Relaxed structures from a DFT study of interstitial Al at the 90° Shockley partial in Si (Fd-3m)

They can include metastable forms and reference structures, such as a clean host or a free molecule. Learned potentials proposed many of the starting structures, and made any amorphous part.

The defect in the dipole's cell (AlSi576, net moment 0.9 μB), relaxed in r2SCAN:
577
Lattice="18.8602 -18.9094 0.0129 21.0645 18.9094 -0.0214 0 0 15.3992" pbc="T T T"
Si 19.65 -16.15 0.023
Si 21.837 -15.348 0.021
Si 15.075 -12.993 0.016
Si 21.741 -12.991 0.014
Si 17.295 -12.202 0.017
Si 23.925 -12.162 0.012
Si 10.548 -9.861 0.016
Si 17.26 -9.838 0.012
Si 23.896 -9.82 0.008
Si 19.484 -9.054 0.011
Si 19.511 -6.695 0.011
Si 26.119 -6.7 0
Si 8.26 -5.883 0.009
Si 15.066 -5.898 0.004
Si 21.737 -5.905 0.007
Si 28.332 -5.934 0.022
Si 28.37 -3.588 0.031
Si 15.165 -3.533 0.004
Si 21.838 -3.547 0.008
Si 3.684 -2.76 0.022
Si 17.435 -2.758 0.004
Si 24.07 -2.756 0.001
Si 17.737 -0.41 0.012
Si 1.102 0.398 0.044
Si 20.264 2.746 0.004
Si 34.024 2.717 0.018
Si 7.344 2.79 0.001
Si 13.749 2.892 0.015
Si 29.324 3.423 0.039
Si 22.513 3.542 0.002
Si 15.958 3.603 0.005
Si 36.235 3.553 0.008
Si 29.365 5.823 0.013
Si 16.019 5.939 0.008
Si 22.622 5.9 0.002
Si 31.606 6.649 0
Si 18.229 6.71 0.002
Si 24.866 6.676 0.003
Si 24.896 9.043 0.001
Si 11.643 9.061 -0.01
Si 18.249 9.057 0.005
Si 13.847 9.827 0.023
Si 20.459 9.843 0
Si 27.131 9.825 0.01
Si 20.426 12.197 0.002
Si 27.106 12.202 0
Si 16.017 12.94 -0.011
Si 22.634 12.99 -0.003
Si 22.541 15.349 -0.002
Si 18.104 16.129 -0.008
Si 3.362 -0.4 0.088
Si 7.633 0.427 0.072
Si 13.822 12.161 0.055
Si 30.587 -2.865 0.159
Si 13.352 0.61 0.261
Si 31.133 -0.633 0.696
Si 11.139 0.615 1.254
Si 33.343 -0.606 1.673
Si 11.72 -3.426 1.805
Si 10.583 2.867 1.759
Si 16.329 -16.147 1.945
Si 18.53 -15.345 1.946
Si 18.425 -12.989 1.939
Si 25.026 -12.96 1.922
Si 13.897 -12.253 1.938
Si 20.632 -12.199 1.937
Si 13.892 -9.861 1.929
Si 20.594 -9.843 1.932
Si 27.185 -9.82 1.906
Si 16.13 -9.063 1.938
Si 29.403 -9.097 1.925
Si 9.43 -9.038 1.941
Si 22.802 -9.044 1.934
Si 29.395 -6.777 1.932
Si 16.162 -6.688 1.94
Si 22.826 -6.694 1.931
Si 9.435 -6.636 1.929
Si 18.407 -5.909 1.936
Si 25.04 -5.911 1.925
Si 11.685 -5.825 1.868
Si 25.125 -3.56 1.926
Si 18.51 -3.547 1.939
Si 33.744 -2.898 1.933
Si 20.757 -2.753 1.929
Si 14.055 -2.703 1.907
Si 21.037 -0.403 1.912
Si 27.596 -0.431 1.884
Si 23.303 0.39 1.865
Si 37.708 0.402 1.922
Si 23.62 2.736 1.916
Si 4.082 2.759 1.936
Si 16.972 2.754 1.935
Si 32.729 3.39 1.929
Si 19.197 3.546 1.931
Si 25.911 3.492 1.912
Si 6.232 3.607 1.906
Si 12.717 3.728 1.92
Si 32.721 5.805 1.919
Si 19.301 5.901 1.929
Si 25.991 5.867 1.918
Si 12.738 6.036 1.93
Si 14.953 6.739 1.933
Si 21.526 6.694 1.927
Si 8.344 6.767 1.861
Si 28.27 9.026 1.933
Si 14.953 9.067 1.944
Si 21.559 9.053 1.928
Si 17.153 9.848 1.93
Si 23.783 9.842 1.925
Si 17.115 12.191 1.93
Si 23.758 12.207 1.925
Si 19.308 12.986 1.924
Si 25.981 13.005 1.926
Si 19.21 15.336 1.919
Si 21.397 16.14 1.918
Si 21.082 18.499 1.929
Si 31.589 -6.014 2.021
Si 4.837 -3.538 1.951
Si 27.342 -2.787 1.956
Si 7.059 -2.707 1.957
Si 14.532 -0.376 2.007
Si 4.487 0.413 2.007
Si 16.747 0.4 1.959
Si 30.381 2.645 2.022
Si 28.251 6.626 1.952
Si 31.569 -3.69 2.093
Si 6.798 -0.34 2.11
Si 29.79 0.343 2.321
Si 11.238 -0.343 3.461
Si 34.254 0.34 3.691
Si 9.474 3.682 3.694
Si 26.086 -9.071 3.838
Si 12.775 -9.03 3.845
Si 26.085 -6.744 3.849
Si 12.791 -6.632 3.823
Si 21.835 -3.553 3.85
Si 24.06 -2.761 3.845
Si 10.661 -2.649 3.753
Si 24.282 -0.409 3.821
Si 36.566 -0.418 3.794
Si 26.497 0.371 3.774
Si 33.986 2.707 3.825
Si 13.691 2.781 3.827
Si 22.523 3.539 3.841
Si 36.211 3.534 3.836
Si 22.633 5.901 3.846
Si 9.452 6.007 3.763
Si 24.878 6.682 3.841
Si 24.914 9.057 3.844
Si 27.149 12.249 3.845
Si 22.62 12.982 3.847
Si 22.518 15.339 3.843
Si 18.105 16.144 3.843
Si 19.652 -16.148 3.87
Si 21.837 -15.343 3.87
Si 15.065 -13.01 3.857
Si 21.736 -12.993 3.862
Si 17.288 -12.214 3.861
Si 23.928 -12.195 3.857
Si 10.548 -9.867 3.86
Si 23.887 -9.853 3.854
Si 17.26 -9.85 3.858
Si 19.484 -9.063 3.857
Si 19.513 -6.703 3.855
Si 28.3 -6.042 3.852
Si 15.05 -5.871 3.863
Si 21.736 -5.907 3.854
Si 8.323 -5.803 3.862
Si 28.319 -3.735 3.86
Si 34.813 -3.61 3.886
Si 15.124 -3.495 3.869
Si 8.313 -3.389 3.853
Si 3.655 -2.769 3.865
Si 17.414 -2.745 3.865
Si 3.334 -0.409 3.873
Si 17.72 -0.397 3.92
Si 1.099 0.401 3.851
Si 13.435 0.423 3.9
Si 19.987 0.395 3.87
Si 20.274 2.746 3.852
Si 26.983 2.696 3.871
Si 7.301 2.892 3.856
Si 15.908 3.553 3.856
Si 29.358 5.824 3.908
Si 15.996 5.906 3.858
Si 31.607 6.64 3.85
Si 18.211 6.69 3.853
Si 11.645 6.771 3.851
Si 18.237 9.041 3.853
Si 11.638 9.091 3.857
Si 13.856 9.815 3.878
Si 20.447 9.836 3.852
Si 27.152 9.856 3.851
Si 13.838 12.138 3.911
Si 20.412 12.193 3.85
Si 16.015 12.957 3.865
Si 30.452 -2.87 4.023
Si 29.316 3.427 3.967
Si 7.711 0.602 4.124
Si 29.888 -0.621 4.522
Si 9.914 0.607 5.124
Si 27.677 -0.618 5.519
Si 10.451 2.851 5.627
Si 11.711 -3.435 5.738
Si 33.405 -0.428 5.725
Si 37.689 0.394 5.718
Si 8.358 6.747 5.713
Si 16.304 -16.155 5.785
Si 18.513 -15.357 5.791
Si 18.414 -12.999 5.788
Si 25.025 -12.946 5.795
Si 13.94 -12.205 5.782
Si 20.623 -12.209 5.787
Si 20.584 -9.854 5.785
Si 13.913 -9.83 5.769
Si 27.192 -9.83 5.758
Si 22.791 -9.062 5.778
Si 29.398 -9.068 5.793
Si 9.429 -9.044 5.785
Si 16.147 -9.05 5.78
Si 16.175 -6.684 5.777
Si 22.807 -6.716 5.78
Si 29.391 -6.746 5.8
Si 9.434 -6.645 5.784
Si 31.595 -6.002 5.843
Si 18.417 -5.909 5.779
Si 25.017 -5.946 5.773
Si 11.68 -5.832 5.762
Si 4.821 -3.555 5.779
Si 18.522 -3.551 5.777
Si 25.072 -3.611 5.775
Si 27.281 -2.9 5.762
Si 20.768 -2.754 5.776
Si 33.695 -2.79 5.789
Si 7.029 -2.71 5.769
Si 14.016 -2.697 5.817
Si 21.053 -0.406 5.786
Si 4.324 0.406 5.82
Si 16.589 0.406 5.844
Si 23.285 0.403 5.765
Si 16.96 2.747 5.783
Si 23.598 2.749 5.775
Si 4.084 2.771 5.782
Si 19.194 3.538 5.775
Si 25.867 3.527 5.771
Si 32.852 3.516 5.775
Si 6.241 3.629 5.799
Si 12.664 3.583 5.754
Si 12.706 5.928 5.762
Si 19.3 5.897 5.775
Si 25.975 5.892 5.776
Si 32.783 5.888 5.77
Si 14.919 6.695 5.784
Si 21.528 6.686 5.771
Si 28.229 6.665 5.803
Si 14.937 9.035 5.8
Si 21.558 9.045 5.772
Si 28.26 9.049 5.784
Si 17.143 9.822 5.78
Si 23.784 9.831 5.77
Si 17.115 12.167 5.78
Si 23.753 12.196 5.767
Si 19.303 12.986 5.774
Si 25.974 12.99 5.768
Si 19.212 15.344 5.771
Si 21.401 16.144 5.77
Si 21.099 18.507 5.75
Si 31.569 -3.678 5.894
Si 6.532 -0.375 5.881
Si 14.268 -0.336 5.946
Si 30.63 2.684 5.872
Si 31.214 0.377 6.152
Si 9.818 -0.373 7.309
Si 26.738 0.331 7.521
Si 10.41 -2.682 7.595
Si 24.425 -0.415 7.633
Si 34.5 0.389 7.617
Si 9.469 3.675 7.587
Si 9.444 5.998 7.64
Si 19.648 -16.151 7.716
Si 21.835 -15.349 7.717
Si 15.076 -12.991 7.712
Si 21.739 -12.992 7.712
Si 17.296 -12.201 7.715
Si 23.924 -12.163 7.711
Si 10.548 -9.857 7.712
Si 17.26 -9.837 7.711
Si 23.894 -9.822 7.707
Si 12.784 -9.051 7.696
Si 19.484 -9.054 7.71
Si 26.102 -9.042 7.684
Si 12.813 -6.667 7.674
Si 19.51 -6.695 7.709
Si 26.116 -6.703 7.698
Si 8.261 -5.883 7.708
Si 15.067 -5.897 7.704
Si 21.736 -5.906 7.706
Si 28.33 -5.94 7.719
Si 28.363 -3.596 7.723
Si 34.793 -3.612 7.7
Si 8.187 -3.51 7.697
Si 15.165 -3.532 7.703
Si 21.835 -3.548 7.705
Si 3.684 -2.76 7.719
Si 17.436 -2.758 7.703
Si 24.066 -2.757 7.695
Si 17.738 -0.41 7.711
Si 36.71 -0.412 7.677
Si 1.096 0.397 7.726
Si 19.972 0.397 7.692
Si 20.264 2.745 7.703
Si 27.01 2.687 7.658
Si 34.025 2.723 7.696
Si 7.344 2.79 7.7
Si 13.749 2.892 7.716
Si 29.311 3.436 7.713
Si 22.512 3.543 7.701
Si 15.959 3.603 7.706
Si 36.237 3.555 7.702
Si 29.365 5.834 7.715
Si 16.019 5.939 7.708
Si 22.622 5.9 7.701
Si 11.649 6.739 7.682
Si 18.23 6.709 7.702
Si 24.865 6.677 7.703
Si 31.607 6.655 7.69
Si 24.896 9.044 7.701
Si 11.642 9.062 7.69
Si 18.249 9.056 7.704
Si 13.848 9.826 7.725
Si 20.459 9.844 7.697
Si 27.131 9.827 7.711
Si 20.425 12.199 7.694
Si 27.106 12.203 7.7
Si 16.011 12.956 7.698
Si 22.633 12.991 7.694
Si 22.54 15.35 7.692
Si 18.098 16.134 7.695
Si 3.358 -0.4 7.778
Si 7.633 0.427 7.77
Si 13.822 12.16 7.757
Si 30.578 -2.863 7.852
Si 13.352 0.61 7.962
Si 31.081 -0.607 8.327
Si 11.139 0.616 8.954
Si 33.299 -0.555 9.393
Si 11.72 -3.426 9.505
Si 10.582 2.867 9.459
Si 16.338 -16.149 9.636
Si 18.535 -15.345 9.642
Si 18.424 -12.99 9.637
Si 25.026 -12.96 9.622
Si 13.91 -12.243 9.637
Si 20.631 -12.201 9.636
Si 13.897 -9.854 9.629
Si 20.592 -9.846 9.632
Si 27.185 -9.82 9.606
Si 16.134 -9.059 9.638
Si 29.403 -9.095 9.625
Si 9.43 -9.039 9.64
Si 22.799 -9.049 9.633
Si 29.393 -6.774 9.632
Si 16.164 -6.685 9.64
Si 22.818 -6.701 9.63
Si 9.436 -6.636 9.629
Si 18.408 -5.908 9.636
Si 25.031 -5.924 9.623
Si 11.686 -5.824 9.568
Si 25.104 -3.577 9.623
Si 4.837 -3.537 9.648
Si 18.511 -3.546 9.639
Si 33.726 -2.862 9.647
Si 20.757 -2.753 9.628
Si 27.319 -2.822 9.649
Si 14.055 -2.703 9.607
Si 27.512 -0.474 9.569
Si 21.037 -0.403 9.611
Si 23.302 0.39 9.559
Si 37.736 0.403 9.607
Si 23.619 2.736 9.615
Si 4.08 2.759 9.633
Si 16.973 2.753 9.635
Si 32.744 3.43 9.597
Si 19.198 3.544 9.631
Si 25.909 3.491 9.606
Si 6.231 3.607 9.604
Si 12.717 3.728 9.62
Si 32.731 5.84 9.612
Si 19.302 5.9 9.628
Si 25.991 5.866 9.617
Si 12.738 6.036 9.63
Si 14.953 6.738 9.634
Si 21.526 6.695 9.626
Si 8.344 6.767 9.561
Si 28.269 9.027 9.635
Si 14.954 9.066 9.645
Si 21.559 9.054 9.625
Si 17.153 9.847 9.628
Si 23.784 9.843 9.624
Si 17.117 12.191 9.626
Si 23.758 12.208 9.623
Si 19.313 12.98 9.62
Si 25.981 13.006 9.625
Si 19.22 15.328 9.609
Si 21.403 16.139 9.615
Si 21.101 18.499 9.621
Si 31.587 -6.009 9.72
Si 7.06 -2.707 9.655
Si 14.532 -0.376 9.707
Si 4.485 0.413 9.701
Si 16.749 0.399 9.659
Si 30.375 2.656 9.707
Si 28.251 6.628 9.654
Si 31.562 -3.683 9.786
Si 6.797 -0.34 9.806
Si 29.693 0.326 9.953
Si 11.238 -0.343 11.162
Si 34.391 0.333 11.396
Al 31.849 1.064 11.356
Si 9.473 3.683 11.394
Si 26.086 -9.072 11.538
Si 12.777 -9.028 11.545
Si 26.081 -6.745 11.549
Si 12.792 -6.631 11.523
Si 24.055 -2.765 11.546
Si 10.66 -2.649 11.452
Si 24.266 -0.412 11.522
Si 36.684 -0.45 11.51
Si 1.111 0.403 11.549
Si 26.476 0.368 11.476
Si 33.985 2.724 11.523
Si 13.691 2.781 11.526
Si 22.525 3.539 11.541
Si 36.244 3.529 11.536
Si 22.633 5.901 11.545
Si 9.452 6.008 11.463
Si 24.879 6.682 11.54
Si 18.239 9.038 11.549
Si 24.913 9.057 11.543
Si 20.416 12.19 11.548
Si 27.149 12.25 11.545
Si 22.623 12.981 11.546
Si 22.523 15.338 11.542
Si 18.133 16.113 11.545
Si 19.654 -16.148 11.569
Si 21.838 -15.343 11.57
Si 15.066 -13.011 11.558
Si 21.736 -12.993 11.562
Si 17.291 -12.217 11.561
Si 23.928 -12.196 11.556
Si 10.549 -9.864 11.56
Si 17.259 -9.851 11.558
Si 23.886 -9.853 11.554
Si 19.483 -9.064 11.557
Si 19.511 -6.705 11.555
Si 28.297 -6.044 11.554
Si 15.051 -5.87 11.562
Si 21.733 -5.91 11.554
Si 8.323 -5.804 11.562
Si 28.307 -3.737 11.562
Si 21.832 -3.556 11.55
Si 34.822 -3.604 11.577
Si 15.125 -3.495 11.568
Si 8.313 -3.389 11.553
Si 3.658 -2.769 11.564
Si 17.415 -2.745 11.565
Si 3.342 -0.408 11.571
Si 17.722 -0.397 11.62
Si 13.434 0.423 11.599
Si 19.99 0.395 11.57
Si 20.276 2.745 11.552
Si 26.977 2.692 11.565
Si 7.299 2.892 11.556
Si 15.908 3.552 11.556
Si 29.366 5.824 11.607
Si 15.997 5.904 11.558
Si 31.612 6.645 11.552
Si 18.212 6.687 11.551
Si 11.645 6.773 11.551
Si 11.638 9.093 11.557
Si 13.856 9.818 11.577
Si 20.448 9.834 11.55
Si 27.152 9.857 11.552
Si 13.839 12.143 11.608
Si 16.019 12.959 11.56
Si 30.443 -2.874 11.714
Si 29.31 3.42 11.663
Si 7.708 0.602 11.823
Si 29.836 -0.637 12.227
Si 9.912 0.607 12.823
Si 27.634 -0.616 13.237
Si 10.45 2.851 13.327
Si 11.71 -3.435 13.438
Si 33.439 -0.436 13.412
Si 37.742 0.4 13.439
Si 8.359 6.748 13.413
Si 16.316 -16.156 13.495
Si 18.521 -15.356 13.495
Si 18.417 -12.998 13.49
Si 25.025 -12.945 13.495
Si 13.944 -12.205 13.484
Si 20.625 -12.208 13.488
Si 20.584 -9.854 13.485
Si 13.914 -9.83 13.468
Si 27.192 -9.829 13.459
Si 22.792 -9.062 13.479
Si 29.399 -9.066 13.493
Si 9.429 -9.045 13.487
Si 16.148 -9.05 13.48
Si 16.175 -6.684 13.477
Si 22.806 -6.717 13.48
Si 29.391 -6.743 13.501
Si 9.434 -6.645 13.484
Si 31.595 -5.996 13.539
Si 18.417 -5.909 13.48
Si 25.016 -5.947 13.474
Si 11.68 -5.832 13.462
Si 4.821 -3.554 13.48
Si 18.523 -3.552 13.478
Si 25.068 -3.613 13.477
Si 27.278 -2.904 13.47
Si 20.769 -2.755 13.478
Si 33.703 -2.803 13.48
Si 7.029 -2.71 13.47
Si 14.016 -2.697 13.517
Si 21.053 -0.407 13.489
Si 4.323 0.406 13.524
Si 16.59 0.406 13.544
Si 23.286 0.402 13.471
Si 16.96 2.747 13.483
Si 23.6 2.748 13.475
Si 4.084 2.771 13.483
Si 19.194 3.538 13.474
Si 25.871 3.526 13.472
Si 32.868 3.529 13.492
Si 6.24 3.629 13.5
Si 12.664 3.582 13.453
Si 12.706 5.928 13.461
Si 19.3 5.897 13.475
Si 25.976 5.89 13.474
Si 32.785 5.898 13.477
Si 14.919 6.695 13.483
Si 21.528 6.686 13.471
Si 28.231 6.66 13.503
Si 14.937 9.035 13.498
Si 21.559 9.046 13.473
Si 28.262 9.046 13.482
Si 17.145 9.817 13.475
Si 23.784 9.831 13.47
Si 17.12 12.16 13.472
Si 23.753 12.196 13.468
Si 19.311 12.975 13.476
Si 25.974 12.991 13.469
Si 19.227 15.329 13.478
Si 21.412 16.141 13.471
Si 21.134 18.507 13.459
Si 31.568 -3.67 13.591
Si 6.531 -0.375 13.582
Si 14.268 -0.336 13.645
Si 30.652 2.67 13.563
Si 31.21 0.344 13.881
Si 9.817 -0.373 15.009
Si 10.41 -2.682 15.295
Si 24.429 -0.415 15.34
Si 26.744 0.338 15.251
Si 34.517 0.384 15.314
Si 9.469 3.675 15.286
Si 9.444 5.997 15.34
Si 12.783 -9.053 15.396
Si 26.104 -9.039 15.384
Si 12.812 -6.668 15.373
Si 34.806 -3.633 15.389
Si 8.187 -3.51 15.397
Si 36.726 -0.416 15.368
Si 19.972 0.398 15.393
Si 27.016 2.694 15.361
Si 11.649 6.739 15.381
